Relaxed structures from a DFT study of the reaction Si-CH3 + HF → Si-F + CH4 of one molecule with one Si-CH3 bond in organosilicate glass (SiCOH) with two methyl groups to three Si (modelled as Si27C18O45H54)

They can include metastable forms, forms that only their symmetry keeps from distorting, and reference structures, such as a clean host or a free molecule. Many lattices were held, and may come from another functional. Learned potentials proposed many of the starting structures, and made any amorphous part.

A cell of the film with the gas or its products, at a minimum along the reaction's path (18 C, 1 F, 55 H, 45 O and 27 Si atoms), relaxed in r2SCAN+rVV10:
146
Lattice="12.0142 -0.9735 0.2358 -0.9962 12.2226 0.3549 0.2379 0.334 12.0871" pbc="T T T"
H 1.259 9.032 0.333
H 6.246 2.704 0.438
O 0.546 6.183 0.366
Si 2.012 5.538 0.584
H 3.415 1.728 0.725
H 7.937 2.495 0.927
O 4.21 8.792 0.957
Si 11.22 5.5 1.473
H 10.07 9.716 1.523
H 9.183 11.24 1.661
O 7.961 5.991 1.844
H -0.371 8.778 2.039
O 10.766 4.132 2.232
O 2.265 5.291 2.156
C 9.759 10.501 2.222
H 11.379 1.083 2.34
H 9.652 1.381 2.531
O 5.803 7.334 2.469
C -0.545 7.796 2.489
Si 4.668 8.483 2.462
H 10.654 11.002 2.599
Si 7.306 6.985 2.921
C 10.62 1.446 3.039
H 1.616 9.788 2.987
H 0.299 7.564 3.147
O 8.162 8.339 3.075
O 5.222 9.845 3.132
O 3.422 7.941 3.335
H 7.267 3.708 3.397
H 10.582 6.892 3.363
H 0.593 11.162 3.435
H 3.385 2.783 3.472
Si 10.981 3.178 3.538
Si 8.767 9.759 3.581
H 7.552 1.981 3.686
Si 2.019 4.834 3.695
C 1.446 10.556 3.747
O 0.5 4.291 3.834
H 2.33 11.203 3.762
H 5.782 0.299 3.938
H 10.595 0.776 3.903
H 1.076 2.009 4.032
O 7.522 10.713 4.049
C 3.338 3.64 4.15
H 4.294 4.175 4.081
C 7.305 2.933 4.168
O 7.284 6.188 4.318
H 0.608 0.363 4.485
Si 5.979 10.394 4.468
H 6.307 2.833 4.605
O 9.999 3.652 4.742
O 2.15 6.13 4.684
C 6.091 -0.357 4.758
H 2.253 0.923 4.802
C 1.206 1.232 4.783
Si 3.066 7.441 4.835
O 9.695 9.488 4.887
H 3.226 3.277 5.175
H 6.704 0.228 5.449
Si 1.173 9.771 5.396
Si 8.566 3.34 5.45
O -0.271 9.02 5.474
O 2.304 8.619 5.618
O 6.005 9.203 5.593
H 4.192 11.547 5.648
O 4.418 7.108 5.683
Si 7.942 6.208 5.797
O 9.34 7.009 5.775
Si 10.183 8.378 5.958
O 8.158 4.694 6.281
Si 0.612 1.729 6.448
O 8.661 2.127 6.515
Si 5.586 7.917 6.466
H 7.877 11.206 6.52
O 11.036 1.061 6.604
O 1.287 10.864 6.58
O 6.862 6.963 6.746
H 5.075 4.741 6.823
O 1.378 3.047 7.038
Si 9.569 1.03 7.305
H 5.787 3.194 7.296
H 1.311 6.171 7.323
O 9.982 8.968 7.441
O 0.856 0.489 7.473
C 7.825 11.581 7.546
H 4.062 3.491 7.56
C 5.052 3.955 7.583
H 2.953 5.666 7.716
H 6.78 11.569 7.872
H 3.847 0.569 7.995
O 5.065 8.349 7.955
C 1.921 5.663 8.077
Si 0.857 11.438 8.05
H 3.413 8.698 8.181
H 8.39 10.88 8.167
Si 1.278 3.971 8.383
H 11.341 6.384 8.36
F 2.518 8.841 8.469
O 9.685 1.443 8.873
Si 10.568 8.626 8.936
O -0.004 10.329 8.869
C 2.354 12.014 8.944
H 1.877 6.266 8.992
O 11.738 3.103 9.074
H 9.747 6.313 9.116
H 3.063 11.205 9.131
C 10.724 6.809 9.159
Si 5.495 4.564 9.271
O 5.46 6.188 9.402
Si 5.604 7.781 9.419
H 3.061 0.247 9.54
O 2.113 3.199 9.561
O 6.98 4.007 9.609
O 7.126 8.258 9.649
Si 10.498 2.437 9.875
O 9.523 9.315 9.975
H 11.188 6.544 10.113
O 9.503 3.638 10.319
O 4.489 3.993 10.415
O 4.659 8.488 10.511
H 7.192 11.293 10.495
Si 8.108 9.029 10.708
H 1.533 9.074 10.666
Si 3.047 3.412 10.873
Si 8.016 3.979 10.854
H 11.665 0.622 11.055
H 3.971 1.164 11.325
C 7.372 10.595 11.319
C 11.082 1.502 11.35
O 8.032 5.497 11.437
H 2.353 10.482 11.352
C 2.116 9.427 11.518
C 3.263 1.84 11.812
H 7.466 1.761 11.785
Si 3.648 8.46 11.781
H 6.425 10.413 11.837
H 2.311 1.313 11.934
O 2.327 4.486 11.863
H 10.233 1.164 11.953
H 11.711 2.141 11.981
O 8.396 8.037 11.97
H 8.058 11.081 12.019
O 3.364 6.894 12.114
C 7.487 2.79 12.161
Si 8.752 6.531 12.421
O 10.344 6.275 12.464

A cell of the film with the gas or its products, at a minimum along the reaction's path (18 C, 1 F, 55 H, 45 O and 27 Si atoms), relaxed in r2SCAN+rVV10:
146
Lattice="12.0142 -0.9735 0.2358 -0.9962 12.2226 0.3549 0.2379 0.334 12.0871" pbc="T T T"
H 3.885 1.314 0.34
O 0.607 5.727 0.269
H 6.252 2.794 0.356
Si 2.131 5.282 0.58
H 0.091 10.955 0.673
H 7.924 2.537 0.886
O 4.004 8.644 0.973
H 9.677 9.878 1.303
Si 11.386 5.365 1.38
H 0.414 8.522 1.446
H 8.813 11.388 1.618
O 8.105 6.055 1.788
C -0.085 7.805 2.107
C 9.463 10.633 2.063
O 2.388 5.278 2.17
O 5.829 7.286 2.284
H 10.404 11.116 2.335
H 11.343 1.076 2.399
O 10.808 4.199 2.354
Si 4.649 8.385 2.428
H 9.632 1.455 2.588
Si 7.319 6.984 2.835
H 11.077 7.337 2.811
H 1.723 9.752 2.84
H 0.608 7.523 2.906
O 5.205 9.787 3.012
C 10.601 1.474 3.096
O 8.067 8.389 3.058
H 0.781 11.164 3.334
H 3.404 2.627 3.362
O 3.525 7.815 3.423
H 7.498 3.439 3.519
Si 8.65 9.841 3.497
Si 11.065 3.181 3.6
C 1.597 10.496 3.63
Si 2.142 4.72 3.681
H 2.513 11.091 3.679
O 0.621 4.18 3.78
H 5.674 0.3 3.856
H 10.547 0.801 3.959
H 7.792 1.757 4.009
H 4.41 3.955 3.967
C 3.431 3.469 4.061
O 7.411 10.754 4.055
H 1.018 1.945 4.156
O 7.244 6.156 4.22
C 7.537 2.756 4.375
Si 5.864 10.373 4.391
H 0.594 0.277 4.567
O 2.273 5.962 4.73
O 9.697 9.59 4.714
H 2.256 0.84 4.789
H 6.533 2.708 4.809
C 1.208 1.137 4.86
O 10.196 3.666 4.881
Si 3.108 7.322 4.905
C 4.914 11.815 5.011
H 3.337 3.087 5.08
O -0.285 9.063 5.236
Si 1.211 9.704 5.249
H 6.474 0.126 5.426
O 9.34 7.077 5.532
O 5.884 9.19 5.511
H 3.974 11.48 5.464
Si 8.771 3.36 5.608
O 2.229 8.478 5.593
Si 7.965 6.247 5.674
Si 10.18 8.44 5.745
O 4.415 7.052 5.829
O 8.249 4.774 6.245
O 1.341 10.791 6.438
Si 5.608 7.939 6.484
Si 0.735 1.592 6.577
O 6.935 7.025 6.65
H 7.667 11.446 6.559
H 5.224 4.687 6.726
O 8.961 2.297 6.809
O 11.139 0.804 6.856
O 1.442 2.979 7.083
H 5.838 3.108 7.239
O 9.988 9.005 7.24
H 1.327 6.11 7.281
Si 9.672 1.011 7.517
H 4.13 3.513 7.468
C 5.147 3.917 7.499
O 1.193 0.402 7.597
C 7.679 11.71 7.622
H 2.985 5.675 7.707
O 5.233 8.431 7.978
Si 1.007 11.211 7.982
H 6.647 11.818 7.969
H 4.213 -0.086 8.086
C 1.949 5.644 8.053
H 11.06 6.24 8.107
H 8.142 10.87 8.149
Si 1.342 3.945 8.399
O 0.046 10.077 8.642
Si 10.539 8.556 8.718
H 3.156 10.401 8.809
H 9.464 6.348 8.854
C 10.491 6.729 8.907
C 2.601 11.343 8.882
H 1.867 6.258 8.959
O 9.822 1.323 9.11
O 11.803 3.073 9.092
Si 5.594 4.549 9.175
O 5.502 6.168 9.285
Si 5.702 7.754 9.385
O 7.099 4.053 9.52
O 2.185 3.222 9.595
O 7.228 8.149 9.706
O 9.577 9.331 9.777
H 10.922 6.402 9.859
H 2.459 11.571 9.94
Si 10.606 2.453 9.991
O 9.58 3.663 10.322
O 4.616 3.957 10.329
O 4.769 8.388 10.545
H 6.868 11.012 10.496
Si 8.252 9 10.649
H 4.184 1.001 10.784
Si 3.239 3.263 10.824
Si 8.083 4.024 10.808
H 0.932 10.706 11.186
H -0.486 11.788 11.246
F 2.373 8.954 11.304
C 7.487 10.551 11.272
H 11.902 0.867 11.361
O 8.098 5.543 11.397
C 3.574 1.581 11.482
H 8.261 11.276 11.544
C 11.242 1.719 11.552
H 2.648 1.027 11.665
H 7.451 1.821 11.729
Si 3.715 8.226 11.734
C 0.046 10.979 11.752
O 8.712 8.052 11.897
O 2.631 4.162 12.043
O 3.394 6.678 12
H 11.403 9.136 12.041
H 11.807 2.472 12.111
C 7.493 2.85 12.104
H 6.853 10.367 12.146
H 10.417 1.378 12.184
O 10.479 6.118 12.393
Si 8.917 6.522 12.366

A cell of the film after the reaction, with the volatile product taken out (17 C, 1 F, 51 H, 45 O and 27 Si atoms), relaxed in r2SCAN+rVV10:
141
Lattice="12.0142 -0.9735 0.2358 -0.9962 12.2226 0.3549 0.2379 0.334 12.0871" pbc="T T T"
H 6.113 2.752 0.24
O 0.601 5.812 0.242
H 3.829 1.379 0.357
Si 2.121 5.372 0.572
H 7.775 2.397 0.736
O 4.15 8.674 0.934
Si 11.354 5.375 1.362
H 0.121 8.651 1.431
H 9.233 11.116 1.446
H 10.233 9.655 1.473
O 8.089 5.963 1.813
C -0.216 7.848 2.094
C 9.824 10.462 2.09
O 2.357 5.377 2.165
O 10.859 4.179 2.344
O 5.871 7.276 2.341
H 11.484 1.081 2.375
Si 4.725 8.413 2.419
H 10.659 11.05 2.483
H 9.76 1.4 2.559
H 0.585 7.632 2.809
Si 7.368 6.949 2.855
H 10.937 7.234 2.905
H 1.711 9.772 2.948
O 8.186 8.326 3.004
O 5.318 9.801 2.995
C 10.725 1.449 3.072
H 3.403 2.687 3.27
H 7.505 3.584 3.426
O 3.548 7.905 3.393
Si 8.823 9.752 3.454
H 0.769 11.18 3.451
Si 11.118 3.17 3.595
Si 2.173 4.785 3.671
C 1.59 10.518 3.737
H 5.845 0.28 3.818
H 7.785 1.866 3.776
O 0.659 4.237 3.827
H 2.506 11.117 3.773
H 10.688 0.77 3.93
H 4.447 3.993 3.858
O 7.593 10.729 3.919
C 3.466 3.518 3.979
H 1.114 1.96 4.201
C 7.526 2.831 4.222
O 7.299 6.159 4.258
Si 6.057 10.373 4.337
H 0.669 0.288 4.578
H 6.515 2.748 4.635
O 2.36 6.013 4.726
O 9.775 9.488 4.743
O 10.193 3.621 4.849
H 2.32 0.848 4.881
C 1.269 1.145 4.906
Si 3.187 7.38 4.885
H 3.406 3.118 4.995
C 5.141 11.826 4.982
H 6.733 0.17 5.348
O -0.218 9 5.361
Si 1.251 9.702 5.356
Si 8.742 3.314 5.522
O 6.111 9.185 5.459
H 4.231 11.489 5.492
O 9.416 6.99 5.595
O 2.326 8.511 5.637
Si 8.016 6.2 5.714
O 4.531 7.116 5.754
Si 10.234 8.366 5.811
O 8.254 4.702 6.243
Si 5.725 7.97 6.448
H 7.797 11.25 6.549
Si 0.722 1.593 6.601
O 8.865 2.162 6.648
O 1.354 10.763 6.572
H 5.213 4.757 6.657
O 7.001 6.997 6.695
O 11.127 0.816 6.815
O 1.419 2.976 7.125
H 5.702 3.147 7.207
H 1.238 6.109 7.248
O 9.98 8.96 7.286
Si 9.631 0.954 7.432
H 4.019 3.668 7.374
C 5.058 4.004 7.435
O 1.122 0.396 7.637
C 7.737 11.588 7.589
H 2.888 5.724 7.74
O 5.293 8.506 7.912
H 6.683 11.654 7.878
C 1.842 5.673 8.051
Si 0.948 11.215 8.091
H 11.032 6.221 8.175
H 8.218 10.816 8.198
H 4.06 0.024 8.423
Si 1.262 3.967 8.415
Si 10.488 8.531 8.786
O -0.024 10.089 8.752
H 1.718 6.301 8.942
H 9.426 6.322 8.899
O 9.718 1.332 9.014
C 10.452 6.704 8.971
H 3.102 10.481 8.965
O 11.71 3.07 9.066
Si 5.499 4.625 9.116
C 2.479 11.374 9.088
O 5.349 6.241 9.256
O 7.021 4.164 9.437
Si 5.601 7.822 9.36
O 2.083 3.284 9.647
O 7.109 8.15 9.809
O 9.488 9.293 9.819
Si 10.495 2.437 9.929
H 10.869 6.369 9.926
H 2.242 11.469 10.15
O 9.471 3.646 10.264
O 4.556 3.973 10.268
O 4.581 8.503 10.423
H 6.962 11.082 10.581
Si 7.975 4.022 10.74
Si 8.182 8.968 10.723
H 4.07 1.028 10.815
Si 3.186 3.32 10.831
H 11.747 0.794 11.26
O 8.019 5.501 11.416
C 7.469 10.529 11.378
C 3.496 1.643 11.512
C 11.1 1.65 11.479
H 7.256 1.791 11.522
F 2.32 9.109 11.511
H 2.557 1.122 11.73
Si 3.684 8.33 11.738
H 8.264 11.175 11.762
O 8.657 7.996 11.943
C 7.339 2.792 11.96
O 3.375 6.776 11.991
H 10.259 1.298 12.086
H 11.67 2.371 12.075
O 2.642 4.249 12.056
H 6.747 10.346 12.18
O 10.425 6.045 12.372
Si 8.865 6.457 12.379

A cell of the film after the reaction, with the volatile product taken out (17 C, 1 F, 51 H, 45 O and 27 Si atoms), relaxed in r2SCAN+rVV10:
141
Lattice="12.0142 -0.9735 0.2358 -0.9962 12.2226 0.3549 0.2379 0.334 12.0871" pbc="T T T"
H 6.113 2.718 0.222
O 0.576 5.833 0.254
H 3.799 1.415 0.357
Si 2.095 5.373 0.559
H 7.775 2.407 0.748
O 4.138 8.668 0.93
Si 11.325 5.384 1.373
H 10.058 9.682 1.365
H 0.098 8.653 1.46
H 9.269 11.254 1.567
O 8.048 5.958 1.803
O 2.355 5.35 2.147
C -0.25 7.85 2.117
C 9.804 10.461 2.092
O 10.829 4.179 2.344
H 11.449 1.066 2.362
O 5.842 7.271 2.363
Si 4.698 8.41 2.421
H 9.728 1.405 2.547
H 10.735 10.888 2.474
H 0.542 7.626 2.84
Si 7.345 6.943 2.857
H 10.899 7.238 2.92
H 1.662 9.754 2.945
O 8.17 8.317 3.003
O 5.287 9.799 2.999
C 10.694 1.444 3.059
H 3.388 2.66 3.275
H 7.503 3.558 3.423
O 3.509 7.907 3.383
Si 8.802 9.745 3.457
H 0.772 11.187 3.476
Si 11.097 3.162 3.586
Si 2.159 4.765 3.655
C 1.578 10.498 3.74
H 5.81 0.267 3.828
H 7.767 1.843 3.8
O 0.642 4.223 3.804
H 2.513 11.068 3.763
H 10.65 0.765 3.917
H 4.429 3.971 3.861
O 7.568 10.721 3.915
C 3.446 3.497 3.978
H 1.086 1.942 4.162
C 7.515 2.817 4.23
O 7.294 6.148 4.257
Si 6.034 10.366 4.338
H 0.634 0.277 4.559
H 6.503 2.75 4.641
O 2.346 5.994 4.708
H 2.292 0.828 4.843
O 9.745 9.486 4.754
C 1.243 1.132 4.874
O 10.184 3.605 4.852
Si 3.163 7.367 4.873
H 3.377 3.106 4.997
C 5.118 11.817 4.99
H 6.713 0.166 5.348
O -0.24 9.006 5.369
Si 1.236 9.69 5.359
Si 8.733 3.306 5.527
O 6.095 9.175 5.455
H 4.215 11.478 5.511
O 9.398 6.991 5.61
O 2.297 8.485 5.639
Si 8.002 6.192 5.717
O 4.513 7.105 5.733
Si 10.212 8.369 5.824
O 8.246 4.695 6.245
Si 5.701 7.957 6.438
H 7.768 11.257 6.542
Si 0.71 1.592 6.57
O 1.358 10.756 6.568
O 8.855 2.159 6.659
H 5.128 4.765 6.664
O 6.976 6.984 6.691
O 11.113 0.803 6.795
O 1.399 2.985 7.079
H 5.74 3.186 7.179
H 1.237 6.113 7.216
O 9.966 8.962 7.301
Si 9.625 0.946 7.429
H 4.032 3.591 7.404
C 5.048 3.995 7.437
O 1.131 0.409 7.612
C 7.723 11.585 7.586
H 2.889 5.714 7.695
O 5.26 8.49 7.9
H 6.673 11.65 7.888
C 1.844 5.672 8.013
Si 0.953 11.227 8.082
H 11.045 6.237 8.194
H 8.21 10.805 8.179
H 4.067 0.041 8.392
Si 1.258 3.968 8.377
Si 10.49 8.546 8.8
O -0.025 10.114 8.754
H 1.73 6.3 8.906
H 9.45 6.326 8.941
O 9.732 1.319 9.011
O 11.711 3.075 9.046
C 10.472 6.719 8.995
H 3.108 10.501 8.963
Si 5.496 4.618 9.117
C 2.487 11.396 9.073
O 5.369 6.235 9.253
Si 5.6 7.82 9.347
O 7.012 4.136 9.439
O 2.091 3.275 9.597
O 7.111 8.173 9.768
O 9.494 9.304 9.839
Si 10.503 2.435 9.917
H 10.906 6.397 9.947
H 2.253 11.511 10.134
O 9.472 3.638 10.253
O 4.543 3.99 10.273
O 4.589 8.491 10.424
H 7.077 11.158 10.545
Si 7.976 4.006 10.736
Si 8.167 8.978 10.713
H 4.087 1.051 10.823
Si 3.165 3.328 10.806
H 11.753 0.791 11.25
O 8.011 5.49 11.403
C 7.44 10.532 11.367
C 3.485 1.659 11.502
C 11.123 1.66 11.467
H 7.298 1.77 11.533
F 2.322 9.111 11.49
H 2.554 1.122 11.708
Si 3.678 8.324 11.73
O 8.612 7.994 11.935
H 8.192 11.11 11.91
H 11.713 2.38 12.045
C 7.351 2.777 11.962
O 2.584 4.256 12.014
O 3.356 6.773 11.981
H 6.6 10.331 12.041
H 10.286 1.331 12.09
O 10.4 6.063 12.381
Si 8.836 6.458 12.374

A cell of the film with the gas or its products, at a minimum along the reaction's path (18 C, 1 F, 55 H, 45 O and 27 Si atoms), relaxed in r2SCAN+rVV10:
146
Lattice="12.0142 -0.9735 0.2358 -0.9962 12.2226 0.3549 0.2379 0.334 12.0871" pbc="T T T"
H 6.117 2.95 0.381
O 0.534 6.157 0.356
H 1.201 8.848 0.453
H 3.652 1.751 0.571
Si 2.014 5.537 0.56
H 7.794 2.667 0.873
O 4.231 8.711 0.908
H 10.099 9.678 1.339
Si 11.211 5.514 1.453
H 9.346 11.261 1.57
O 7.945 5.985 1.776
H -0.408 8.806 2.023
O 2.317 5.389 2.136
C 9.867 10.45 2.081
O 10.718 4.169 2.225
H 11.392 1.082 2.349
Si 4.699 8.486 2.426
H 9.674 1.459 2.452
O 5.805 7.312 2.489
C -0.53 7.814 2.468
H 10.809 10.857 2.462
Si 7.328 6.975 2.881
C 10.616 1.481 3.009
O 8.204 8.323 2.986
H 1.622 9.855 3.039
O 5.313 9.871 2.99
H 0.353 7.599 3.081
H 3.269 2.756 3.367
H 7.267 3.738 3.429
H 10.625 6.875 3.382
O 3.453 8.05 3.363
Si 8.848 9.743 3.441
Si 10.986 3.212 3.52
H 0.673 11.265 3.545
H 7.595 2.014 3.682
Si 2.053 4.875 3.658
H 5.799 0.273 3.843
O 0.513 4.377 3.775
C 1.506 10.614 3.817
H 2.421 11.219 3.822
H 10.514 0.812 3.869
O 7.63 10.733 3.887
H 4.292 4.058 3.993
H 0.841 2.062 4.088
C 3.299 3.596 4.068
C 7.328 2.949 4.184
O 7.356 6.18 4.276
Si 6.091 10.41 4.321
H 0.424 0.385 4.459
C 6.223 -0.352 4.634
H 6.335 2.812 4.625
H 2.09 0.975 4.684
O 2.242 6.147 4.671
C 1.038 1.237 4.771
O 10.028 3.646 4.755
Si 3.125 7.479 4.848
O 9.777 9.487 4.753
H 3.186 3.203 5.081
H 6.858 0.277 5.261
O 6.127 9.207 5.432
Si 1.232 9.801 5.448
Si 8.588 3.36 5.465
O -0.238 9.129 5.573
H 4.4 11.529 5.618
O 9.41 7.026 5.702
O 4.487 7.176 5.679
O 2.312 8.61 5.669
Si 7.998 6.237 5.76
Si 10.185 8.43 5.9
H 3.43 0.024 6.061
F 3.864 0.876 6.074
O 8.207 4.732 6.277
Si 5.677 8.007 6.416
Si 0.542 1.676 6.482
O 8.664 2.167 6.552
H 7.741 11.215 6.563
O 10.958 0.946 6.697
H 4.936 4.869 6.73
O 6.94 7.026 6.697
O 1.439 10.903 6.656
O 1.286 3.008 7.056
H 5.762 3.37 7.178
H 1.166 6.156 7.303
O 9.847 9.049 7.349
Si 9.479 1.012 7.359
O 0.856 0.435 7.499
H 4.032 3.539 7.469
C 4.984 4.078 7.484
H 2.827 5.666 7.639
C 7.649 11.606 7.581
H 6.588 11.643 7.848
O 5.203 8.54 7.867
C 1.809 5.658 8.036
Si 0.807 11.375 8.126
H 11 6.33 8.232
H 8.149 10.886 8.235
Si 1.187 3.961 8.379
H 3.741 0.445 8.466
O -0.093 10.176 8.742
Si 10.398 8.625 8.836
O 9.596 1.417 8.931
H 1.795 6.254 8.957
H 9.395 6.388 8.965
C 10.409 6.799 9.028
O 11.646 3.093 9.069
Si 5.41 4.708 9.168
C 2.211 11.8 9.22
O 5.354 6.329 9.289
Si 5.526 7.924 9.346
H 2.915 10.969 9.326
O 6.898 4.166 9.526
O 2.03 3.228 9.575
O 7.032 8.33 9.763
Si 10.395 2.466 9.886
O 9.444 9.387 9.907
H 10.837 6.482 9.984
H 1.827 12.064 10.208
O 9.397 3.687 10.251
O 4.405 4.135 10.313
O 4.485 8.598 10.387
H 7.175 11.38 10.568
Si 8.074 9.108 10.74
Si 3.034 3.452 10.832
Si 7.926 4.106 10.773
H 1.434 9.188 10.771
H 4.068 1.228 11.122
H 11.581 0.742 11.178
O 8.029 5.63 11.33
C 10.965 1.616 11.416
C 7.372 10.676 11.383
C 3.399 1.869 11.702
Si 3.603 8.456 11.741
C 2.039 9.413 11.655
H 2.25 10.485 11.669
H 7.267 1.938 11.76
H 2.482 1.31 11.918
O 2.321 4.444 11.911
H 6.433 10.491 11.916
H 10.109 1.281 12.011
H 11.559 2.3 12.033
O 3.334 6.872 11.991
O 8.464 8.127 11.985
C 7.342 2.975 12.108
H 8.069 11.158 12.075
O 10.351 6.298 12.43
Si 8.764 6.59 12.375

A cell of the film with the gas or its products, at a minimum along the reaction's path (18 C, 1 F, 55 H, 45 O and 27 Si atoms), relaxed in r2SCAN+rVV10:
146
Lattice="12.0142 -0.9735 0.2358 -0.9962 12.2226 0.3549 0.2379 0.334 12.0871" pbc="T T T"
Si 8.561 6.193 0.421
H 6.008 2.937 0.48
O 10.107 5.725 0.47
O 0.547 5.929 0.499
Si 2.067 5.426 0.753
H 7.665 2.548 0.972
O 4.052 8.729 1.077
H 1.43 0.63 1.411
Si 11.215 5.304 1.584
H 10.006 9.681 1.563
H 1.833 2.333 1.718
H 9.134 11.218 1.661
O 7.973 6.04 1.923
C 1.911 1.318 2.109
H -0.402 8.617 2.068
H 2.963 1.042 2.195
C 9.699 10.486 2.241
O 2.352 5.332 2.335
O 10.74 3.971 2.386
H 11.315 1.014 2.524
O 5.752 7.316 2.512
C -0.548 7.647 2.552
Si 4.615 8.466 2.557
H 10.593 10.984 2.62
H 9.637 1.203 3.031
Si 7.255 6.993 2.997
H 1.473 9.699 2.973
H 1.442 1.255 3.088
O 5.22 9.855 3.125
H 0.31 7.455 3.206
O 8.067 8.37 3.174
C 10.676 1.338 3.349
H 10.587 6.749 3.437
O 3.435 7.978 3.541
H 0.525 11.116 3.463
H 7.37 3.574 3.592
Si 8.704 9.796 3.62
H 3.378 2.733 3.715
Si 11.033 3.097 3.736
C 1.366 10.473 3.735
H 2.272 11.087 3.721
Si 2.08 4.825 3.862
H 5.738 0.327 3.983
H 7.664 1.865 3.97
O 0.565 4.268 3.957
O 7.479 10.783 4.077
H 10.862 0.683 4.206
H 4.354 4.116 4.248
C 3.379 3.624 4.346
C 7.412 2.838 4.402
O 7.222 6.171 4.384
Si 5.942 10.412 4.478
H 6.411 2.761 4.838
O 10.093 3.649 4.946
O 2.184 6.123 4.857
O 9.648 9.541 4.917
Si 3.046 7.469 5.027
C 4.997 11.843 5.133
F 1.19 1.557 5.267
H 3.256 3.312 5.385
Si 1.086 9.76 5.402
O -0.355 9.017 5.517
H 6.547 0.16 5.551
O 6.004 9.21 5.583
H 4.061 11.485 5.579
Si 8.659 3.354 5.659
O 9.276 7.057 5.794
O 2.203 8.63 5.765
Si 7.894 6.234 5.859
O 4.367 7.193 5.931
Si 10.11 8.424 5.985
O 8.169 4.739 6.381
O 1.152 10.938 6.511
Si 5.598 8.021 6.595
Si 0.673 1.828 6.745
H 7.717 11.333 6.693
O 8.825 2.226 6.806
H 5.037 4.867 6.815
O 6.844 7.006 6.818
O 11.086 0.865 6.919
O 1.268 3.256 7.199
H 5.631 3.28 7.323
H 1.117 6.386 7.32
O 9.902 9.036 7.462
Si 9.594 1.017 7.573
H 3.941 3.725 7.599
C 4.967 4.107 7.597
O 1.243 0.652 7.686
C 7.691 11.657 7.738
H 2.758 5.957 7.815
H 4.225 -0.022 7.999
C 1.708 5.94 8.125
O 5.225 8.603 8.058
Si 0.95 11.4 8.057
H 6.646 11.736 8.055
H 8.173 10.871 8.326
H 11.142 6.413 8.432
Si 1.131 4.241 8.503
O -0.043 10.371 8.835
H 3.104 10.48 8.755
C 2.603 11.451 8.852
H 1.605 6.571 9.016
Si 10.493 8.717 8.955
O 9.744 1.39 9.149
O 11.589 3.282 9.188
H 9.57 6.464 9.226
C 10.576 6.902 9.232
Si 5.458 4.741 9.259
O 5.431 6.355 9.365
Si 5.589 7.942 9.509
O 6.935 4.163 9.607
O 1.998 3.556 9.689
O 7.1 8.331 9.915
H 2.55 11.701 9.912
O 9.493 9.46 10.001
Si 10.454 2.531 10.075
H 11.046 6.637 10.184
H 4.036 1.35 10.4
O 4.458 4.221 10.425
O 9.365 3.654 10.468
O 4.556 8.542 10.595
H 1.523 9.042 10.609
H 6.935 11.187 10.777
Si 3.09 3.496 10.881
Si 7.879 4.081 10.922
Si 8.172 9.093 10.876
H 11.799 0.9 11.341
C 3.468 1.739 11.252
H 2.572 1.125 11.372
O 7.958 5.597 11.51
C 11.156 1.752 11.589
C 1.976 9.287 11.575
H 2.127 10.369 11.613
C 7.438 10.626 11.572
H 7.1 1.914 11.808
Si 3.558 8.4 11.865
H 8.211 11.277 11.989
H 4.09 1.627 12.143
O 8.651 8.068 12.053
H 10.349 1.394 12.238
H 11.746 2.476 12.16
C 7.22 2.929 12.203
O 2.509 4.308 12.169
O 3.319 6.817 12.158
H 1.255 9.025 12.356
H 6.7 10.409 12.351
